Relaxed structures from a DFT study of a free-standing (111) film of 10 cation layers cut from monoclinic (P21/c) Hf0.5Zr0.5O2; Hf and Zr in alternate planes, bare

They can include metastable forms, forms that only their symmetry keeps from distorting, and reference structures, such as a clean host or a free molecule. Many lattices were held, and may come from another functional. Learned potentials proposed many of the starting structures, and made any amorphous part.

A film (20 Hf, 80 O and 20 Zr atoms), relaxed in r2SCAN+rVV10:
120
Lattice="7.2949 0 0 -3.1298 6.7151 0 0 0 41.6" pbc="T T F"
O -1.114 6.099 6.979
O -0.322 1.219 7.306
O 1.762 5.395 7.264
O 3.468 2.098 7.509
Zr 1.646 1.067 7.923
Zr 5.219 0.667 7.986
Hf -0.12 4.865 8.206
Hf 3.182 4.111 8.272
O 1.265 3.244 8.604
O 5.247 4.133 8.624
O 0.149 6.649 9.124
O 3.105 5.95 9.269
O 5.52 1.642 9.767
O 1.109 0.971 9.989
O 3.272 3.391 10.189
O -0.154 4.425 10.389
Zr 5.28 3.423 10.714
Zr 1.356 2.945 10.833
Hf 6.534 0.246 11
Hf -0.481 6.5 11.116
O -2.378 5.525 11.441
O 1.507 6.56 11.624
O -0.464 2.222 11.849
O 2.379 1.522 12.114
O 1.865 3.981 12.544
O 4.679 3.257 12.8
O -0.408 5.598 13.042
O 3.471 6.702 13.222
Zr 1.57 5.713 13.597
Zr -2.322 5.229 13.666
Hf 2.822 2.561 13.823
Hf 6.225 2.065 13.896
O 4.319 1.109 14.264
O 0.908 2.185 14.434
O 3.11 4.512 14.69
O -1.361 3.781 14.96
O -1.83 6.281 15.365
O 0.959 5.557 15.654
O 6.299 1.156 15.837
O 2.873 2.286 16.04
Zr 0.97 1.301 16.411
Zr 4.381 0.822 16.495
Hf 2.505 4.365 16.732
Hf -0.9 4.853 16.65
O 0.598 3.404 17.094
O 4.48 4.498 17.268
O 2.519 0.102 17.516
O 2.213 6.085 17.793
O 4.888 1.876 18.182
O 0.368 1.142 18.474
O 2.583 3.451 18.664
O -0.844 4.589 18.865
Zr 4.547 3.605 19.239
Zr 0.661 3.121 19.32
Hf 5.808 0.441 19.476
Hf -1.212 6.668 19.554
O 4.175 5.707 19.92
O 3.891 0.094 20.094
O 6.095 2.406 20.341
O 1.62 1.672 20.618
O 1.171 4.18 21.005
O 3.944 3.444 21.299
O -1.135 5.752 21.488
O 5.862 0.177 21.692
Zr 4.239 5.424 22.146
Zr 0.828 5.908 22.064
Hf 2.088 2.745 22.301
Hf 5.492 2.256 22.378
O 3.585 1.295 22.746
O 0.172 2.395 22.919
O 2.375 4.708 23.168
O 5.197 3.975 23.442
O -2.553 6.481 23.832
O 0.225 5.749 24.125
O 5.569 1.347 24.315
O 2.143 2.48 24.519
Zr 0.239 1.498 24.887
Zr 3.65 1.013 24.973
Hf -1.633 5.043 25.126
Hf 1.775 4.561 25.208
O -0.133 3.599 25.573
O 3.749 4.691 25.747
O 1.784 0.295 25.986
O 1.489 6.287 26.26
O 4.153 2.073 26.665
O -0.365 1.341 26.952
O 1.847 3.661 27.15
O -1.579 4.777 27.349
Zr 3.815 3.796 27.726
Zr -0.071 3.308 27.803
Hf 1.177 0.149 28.02
Hf 5.073 0.64 27.955
O 3.435 5.899 28.389
O 3.162 0.255 28.544
O 5.361 2.594 28.842
O 0.921 1.87 29.083
O 0.41 4.33 29.515
O 3.205 3.625 29.793
O -1.882 6.003 29.957
O 5.116 0.361 30.174
Zr 0.093 6.081 30.505
Zr 3.511 5.622 30.616
Hf 1.39 2.909 30.792
Hf 4.759 2.433 30.906
O 2.89 1.461 31.237
O -0.518 2.458 31.409
O 1.639 4.877 31.649
O 4.572 4.218 31.839
O 3.835 6.614 32.354
O -0.531 5.919 32.515
O 4.807 1.746 32.955
O 1.462 2.646 33.026
Zr -0.439 1.752 33.367
Zr 2.889 0.995 33.458
Hf 4.838 5.19 33.604
Hf 1.117 4.774 33.666
O -0.731 3.813 34.113
O 3.073 4.629 34.273
O 0.993 0.437 34.37
O 0.8 6.484 34.621
